Relaxed point defects in WNP (P63mc)

Each is one defect in a periodic cell, named by the atoms that it adds and removes. Nearby atoms may have rearranged, and its site needn't be the most stable one. Unless it was free, the lattice is the bulk crystal's, which may come from another functional.

One interstitial H atom (HN24P24W24, charge -1), loosely relaxed in r2SCAN:
73
Lattice="6.229 0 -8.8021 -3.1145 5.3945 -8.8021 3.1145 5.3945 8.8021" pbc="T T T"
N 3.122 5.404 -16.593
P 3.12 5.388 -13.849
N 4.694 2.686 -12.183
N 0.012 5.376 -12.203
N 3.137 5.374 -12.191
N 4.674 8.075 -12.182
W 3.134 3.59 -10.978
W 1.568 6.28 -10.994
W 4.682 6.279 -10.98
P 0.003 5.391 -9.46
P 3.122 5.385 -9.451
P 4.705 2.697 -9.44
P 4.673 8.081 -9.448
N 1.551 2.7 -7.79
N 4.661 2.708 -7.777
N -0.005 5.369 -7.785
N 3.111 5.403 -7.787
N 6.216 5.409 -7.778
N 1.585 8.116 -7.777
N 4.676 8.098 -7.787
W 3.107 1.801 -6.579
W 6.202 1.8 -6.568
W -1.555 4.49 -6.58
W 1.552 4.495 -6.582
W 4.664 4.503 -6.573
W -0.019 7.203 -6.573
W 3.117 7.201 -6.583
W 6.224 7.198 -6.574
W 4.681 9.89 -6.584
P 1.55 2.701 -5.054
P 3.108 5.411 -5.054
P 4.66 2.7 -5.046
P -0.001 5.403 -5.046
P 6.217 5.411 -5.035
P 1.548 8.092 -5.05
P 4.674 8.098 -5.045
N 1.567 2.69 -3.396
N 4.685 2.69 -3.393
N 0.013 5.378 -3.385
N 3.116 5.425 -3.398
N 6.23 5.393 -3.376
N 1.558 8.079 -3.389
N 4.687 8.088 -3.386
W 1.566 0.878 -2.219
W 0.034 3.575 -2.16
W 3.132 3.611 -2.231
W 6.237 3.59 -2.176
W 1.561 6.286 -2.178
W 4.674 6.294 -2.177
W 7.793 6.292 -2.174
W 0.001 8.983 -2.179
W 3.121 8.978 -2.183
P 4.643 2.676 -0.655
P 3.116 5.377 -0.654
P 1.751 2.588 -0.597
P 0.012 5.36 -0.639
P 6.231 5.382 -0.644
P 1.563 8.084 -0.647
P 4.676 8.087 -0.648
H 2.97 1.952 -0.007
N 3.103 5.386 1.014
N 6.229 5.399 1.019
N 1.556 8.092 1.016
N 1.457 2.756 1.1
W 1.531 4.517 2.237
W 4.67 4.496 2.224
W 3.111 7.186 2.22
P 6.233 5.395 3.745
P 1.539 2.704 3.763
P 3.107 5.394 3.756
P 1.561 8.092 3.76
N 3.094 5.378 5.41
P 3.129 5.389 8.147

One interstitial H atom (HN24P24W24, atomic moments summing to 0.8 μB), loosely relaxed in r2SCAN:
73
Lattice="6.229 0 -8.8021 -3.1145 5.3945 -8.8021 3.1145 5.3945 8.8021" pbc="T T T"
N 3.11 5.47 -16.599
P 3.114 5.461 -13.844
N 4.679 2.714 -12.198
N 0.001 5.416 -12.182
N 3.116 5.424 -12.187
N 4.676 8.113 -12.184
W 3.116 3.619 -10.994
W 1.556 6.322 -10.984
W 4.674 6.319 -10.989
P 4.673 2.717 -9.461
P 0 5.415 -9.456
P 3.118 5.413 -9.457
P 4.674 8.104 -9.438
N 1.559 2.727 -7.794
N 4.668 2.729 -7.797
N 0.005 5.433 -7.793
N 3.114 5.42 -7.794
N 6.235 5.38 -7.821
N 1.557 8.122 -7.787
N 4.666 8.115 -7.778
W 3.111 1.827 -6.589
W 6.229 1.849 -6.583
W 1.555 4.521 -6.591
W 4.679 4.518 -6.589
W -1.545 4.568 -6.589
W 6.242 7.113 -6.566
W 0.004 7.224 -6.587
W 3.108 7.212 -6.59
W 4.643 9.985 -6.582
H 6.22 8.944 -6.379
P 1.558 2.725 -5.054
P 3.112 5.417 -5.057
P 4.668 8.122 -5.058
P 4.665 2.736 -5.048
P 0.008 5.435 -5.049
P 6.232 5.387 -5.029
P 1.56 8.119 -5.049
N 1.564 2.713 -3.395
N 4.674 2.719 -3.385
N 0.003 5.413 -3.392
N 3.119 5.409 -3.397
N 6.23 5.397 -3.369
N 1.557 8.113 -3.389
N 4.667 8.112 -3.395
W 1.557 0.922 -2.184
W 0.002 3.611 -2.197
W 3.115 3.62 -2.182
W 6.231 3.608 -2.173
W 1.564 6.314 -2.19
W 4.666 6.317 -2.19
W 7.785 6.315 -2.188
W 0.001 9.013 -2.175
W 3.113 9.013 -2.185
P 1.554 2.717 -0.655
P 0.002 5.395 -0.677
P 3.112 5.416 -0.65
P 6.218 5.415 -0.66
P 4.67 8.112 -0.655
P 4.671 2.717 -0.646
P 1.561 8.106 -0.645
N 1.559 2.727 1.008
N 3.116 5.417 1.012
N 6.213 5.438 1.001
N 1.571 8.108 1.014
W 1.554 4.512 2.218
W 4.676 4.522 2.217
W 3.126 7.211 2.214
P 1.572 8.115 3.746
P 1.564 2.733 3.758
P 3.117 5.416 3.75
P 6.218 5.442 3.763
N 3.117 5.411 5.411
P 3.11 5.425 8.147

One interstitial H atom (HN56P56W56, charge +1), loosely relaxed in r2SCAN:
169
Lattice="10.9008 8.0917 0 0 10.789 -8.8021 0 10.789 8.8021" pbc="T T T"
N 0 10.814 -7.795
N 4.669 13.484 -7.784
N 6.223 16.18 -7.787
W 1.579 9.904 -6.593
W 3.111 12.589 -6.579
W 4.665 15.287 -6.579
W 7.766 15.274 -6.584
W 6.225 17.981 -6.58
W 9.321 17.995 -6.594
W 10.899 20.701 -6.584
H 0.001 8.99 -6.331
P 1.595 8.069 -5.042
P 3.129 10.798 -5.038
P 1.559 13.499 -5.043
P 4.669 13.488 -5.044
P 7.777 13.477 -5.043
P 3.111 16.188 -5.044
P 6.215 16.182 -5.043
P 9.303 16.162 -5.042
P 7.769 18.891 -5.04
P 10.9 18.926 -5.041
P 9.338 21.591 -5.043
N 0 5.397 -3.385
N 1.564 8.09 -3.39
N 4.674 8.093 -3.385
N 0.001 10.798 -3.389
N 3.114 10.79 -3.383
N 6.229 10.79 -3.384
N 1.557 13.49 -3.385
N 4.671 13.487 -3.386
N 7.784 13.487 -3.385
N 0 16.184 -3.388
N 3.115 16.184 -3.385
N 6.227 16.184 -3.385
N 9.338 16.181 -3.39
N 4.674 18.882 -3.387
N 7.788 18.882 -3.385
N 6.229 21.58 -3.386
N 9.344 21.582 -3.385
W 0.001 3.596 -2.178
W 1.56 6.292 -2.178
W 4.673 6.293 -2.179
W 0.002 8.991 -2.185
W 3.119 8.99 -2.177
W 6.231 8.991 -2.178
W 1.56 11.691 -2.177
W 4.674 11.688 -2.176
W 7.787 11.688 -2.178
W 0.002 14.386 -2.179
W 3.117 14.385 -2.178
W 6.23 14.385 -2.178
W 9.344 14.383 -2.178
W 1.559 17.081 -2.183
W 4.674 17.082 -2.179
W 7.786 17.082 -2.178
W 3.118 19.78 -2.184
W 6.23 19.78 -2.178
W 9.345 19.783 -2.177
W 7.787 22.477 -2.178
W 9.344 25.172 -2.183
P 1.564 18.879 -0.654
P 9.341 26.97 -0.654
P 1.56 2.698 -0.646
P 0.002 5.395 -0.643
P 3.116 5.394 -0.644
P 1.558 8.092 -0.646
P 4.674 8.091 -0.642
P 7.789 8.091 -0.648
P 0.002 10.788 -0.646
P 3.117 10.79 -0.642
P 6.232 10.789 -0.642
P 9.345 10.79 -0.646
P 1.56 13.488 -0.642
P 4.674 13.486 -0.643
P 7.787 13.486 -0.644
P 0.002 16.185 -0.648
P 3.117 16.183 -0.645
P 6.231 16.183 -0.643
P 9.346 16.184 -0.647
P 4.675 18.88 -0.646
P 7.788 18.881 -0.644
P 3.115 21.577 -0.65
P 6.23 21.577 -0.644
P 9.345 21.579 -0.642
P 7.786 24.274 -0.645
N 1.558 2.701 1.014
N 0 5.395 1.016
N 3.114 5.394 1.015
N 1.557 8.092 1.013
N 4.672 8.09 1.018
N 7.783 8.093 1.015
N 0.001 10.788 1.014
N 3.117 10.788 1.017
N 6.231 10.789 1.018
N 9.343 10.793 1.014
N 1.559 13.486 1.018
N 4.674 13.484 1.016
N 7.787 13.486 1.015
N 0 16.178 1.015
N 3.12 16.178 1.015
N 6.231 16.182 1.017
N 9.345 16.184 1.013
N 1.58 18.867 1.007
N 4.678 18.878 1.014
N 7.788 18.88 1.015
N 3.118 21.578 1.014
N 6.228 21.574 1.017
N 9.343 21.577 1.018
N 7.781 24.269 1.015
N 9.321 26.958 1.007
W 1.558 4.5 2.223
W -0.001 7.196 2.22
W 3.112 7.193 2.222
W 1.557 9.891 2.22
W 4.672 9.891 2.223
W 7.785 9.894 2.223
W 0 12.587 2.221
W 3.117 12.587 2.222
W 6.23 12.59 2.223
W 9.34 12.592 2.222
W 1.559 15.283 2.222
W 4.674 15.28 2.223
W 7.788 15.285 2.222
W 3.132 17.972 2.217
W 6.233 17.982 2.222
W 9.344 17.982 2.22
W 4.673 20.677 2.224
W 7.785 20.677 2.223
W 6.225 23.372 2.223
W 9.34 23.375 2.222
W 10.899 26.048 2.208
P 1.555 8.094 3.754
P 4.667 8.094 3.757
P 0.001 10.789 3.754
P 3.114 10.789 3.756
P 6.226 10.793 3.758
P 1.559 13.482 3.757
P 4.673 13.484 3.758
P 7.784 13.49 3.757
P 10.899 13.492 3.755
P -0.001 16.165 3.762
P 3.123 16.174 3.759
P 6.232 16.182 3.756
P 9.344 16.185 3.754
P 4.684 18.877 3.759
P 7.79 18.88 3.757
P 6.231 21.575 3.759
P 9.343 21.574 3.757
N 1.558 8.093 5.414
N 0 10.792 5.413
N 3.116 10.791 5.415
N 1.558 13.489 5.416
N 4.673 13.487 5.417
N 7.785 13.487 5.417
N 3.116 16.184 5.417
N 6.228 16.184 5.415
N 9.343 16.184 5.414
N 7.786 18.883 5.416
N 9.343 21.581 5.415
W 0.002 8.99 6.617
W 1.56 11.69 6.618
W 4.674 11.688 6.623
W 3.117 14.384 6.624
W 6.229 14.385 6.623
W 7.786 17.082 6.619
W 9.344 19.782 6.619
P 0.002 10.794 8.147
P 4.673 13.486 8.16
P 6.229 16.183 8.157
